Relaxed structures: β-Al0.25Ga1.75O3/β-AlIn0.5Ga0.5O3 on β-Al0.25Ga1.75O3(001)

Each layer is strained to the substrate's lattice, and an alloy is one ordered cell. In a superlattice, the layers' middles were held while the interfaces relaxed.

Bulk beta-AlIn0.5Ga0.5O3, strained in its (001) plane (AlIn0.5Ga0.5O3), relaxed in r2SCAN:
{"group": "P2/m", "cell": {"a": 5.893, "b": 3.023, "c": 12.198, "beta": 102.51}, "sites": [["Al", "2m", 0.2076, 0, 0.9135], ["Al", "2n", 0.2948, 0.5, 0.1429], ["Ga", "2n", 0.1926, 0.5, 0.4], ["In", "2m", 0.3355, 0, 0.6666], ["O", "2m", 0.0988, 0, 0.1467], ["O", "2m", 0.254, 0, 0.4869], ["O", "2m", 0.4573, 0, 0.8474], ["O", "2n", 0.1017, 0.5, 0.6791], ["O", "2n", 0.2488, 0.5, 0.9895], ["O", "2n", 0.3986, 0.5, 0.3065]]}

A superlattice of the two layers (13 Al, 22 Ga, 5 In and 60 O atoms), relaxed in r2SCAN:
100
Lattice="12.198 0 0 0 3.023 0 5.5261 0 28.4227" pbc="T T T"
O 1.763 0 0.497
O 7.959 1.512 0.717
Ga 10.799 0 1.126
Ga 4.776 1.512 1.222
O 5.801 0 1.447
O 11.771 1.512 1.477
Ga 1.498 1.512 1.686
Al 7.621 0 1.822
O 9.437 0 2.424
O 3.379 1.512 2.44
O 1.331 0 3.144
O 7.423 1.512 3.14
Ga 9.303 1.512 3.833
Ga 3.199 0 3.854
O 5.127 0 4.169
O 11.185 1.512 4.188
Ga 12.188 0 4.453
Ga 6.131 1.512 4.491
O 8.913 0 4.987
O 2.871 1.512 5.023
O 12.652 0 6.221
O 6.526 1.512 6.283
Ga 9.39 0 6.757
Ga 3.366 1.512 6.79
O 10.39 1.512 7.049
O 4.372 0 7.074
Al 6.204 0 7.389
Ga 12.309 1.512 7.38
O 8.026 0 8.031
O 2.005 1.512 8.069
O 6.021 1.512 8.739
O 12.141 0 8.781
Ga 7.889 1.512 9.441
Ga 14.035 0 9.478
O 3.739 0 9.805
O 9.792 1.512 9.775
Ga 10.787 0 10.066
Ga 4.756 1.512 10.13
O 7.493 0 10.598
O 13.718 1.512 10.646
O 11.213 0 11.837
O 5.19 1.512 11.938
Ga 7.962 0 12.377
Ga 14.275 1.512 12.381
O 8.952 1.512 12.612
O 3.063 0 12.775
Ga 10.829 1.512 12.979
Al 4.928 0 13.085
O 12.823 1.512 13.543
O 6.719 0 13.764
O 10.598 0 14.386
O 4.817 1.512 14.442
In 12.685 0 15.057
Al 6.629 1.512 15.177
O 8.474 1.512 15.424
O 14.734 0 15.565
Al 9.366 0 15.729
Ga 3.548 1.512 15.782
O 6.366 0 16.32
O 12.123 1.512 16.356
O 9.715 0 17.477
O 4.104 1.512 17.506
Ga 12.721 1.512 18.038
Al 6.74 0 18.101
O 7.633 1.512 18.348
O 13.693 0 18.378
Al 9.445 1.512 18.613
In 15.781 0 18.847
O 11.309 1.512 19.21
O 5.633 0 19.547
O 9.248 0 20.039
O 15.77 1.512 20.376
In 11.297 0 20.739
Al 5.435 1.512 20.973
O 13.386 0 21.208
O 7.248 1.512 21.238
Al 8.122 0 21.475
Ga 14.366 1.512 21.562
O 5.139 0 22.101
O 10.846 1.512 22.084
O 8.465 0 23.238
O 14.956 1.512 23.255
Ga 11.436 1.512 23.778
Al 5.482 0 23.864
O 12.415 0 24.093
O 6.363 1.512 24.119
Al 8.193 1.512 24.373
In 14.467 0 24.596
O 10.046 1.512 24.993
O 16.544 0 25.277
O 7.993 0 25.806
O 14.477 1.512 26.121
In 10.049 0 26.559
Al 16.339 1.512 26.642
O 12.163 0 26.923
O 5.946 1.512 26.991
Al 6.838 0 27.19
Ga 13.104 1.512 27.374
O 15.993 0 27.749
O 9.691 1.512 27.932
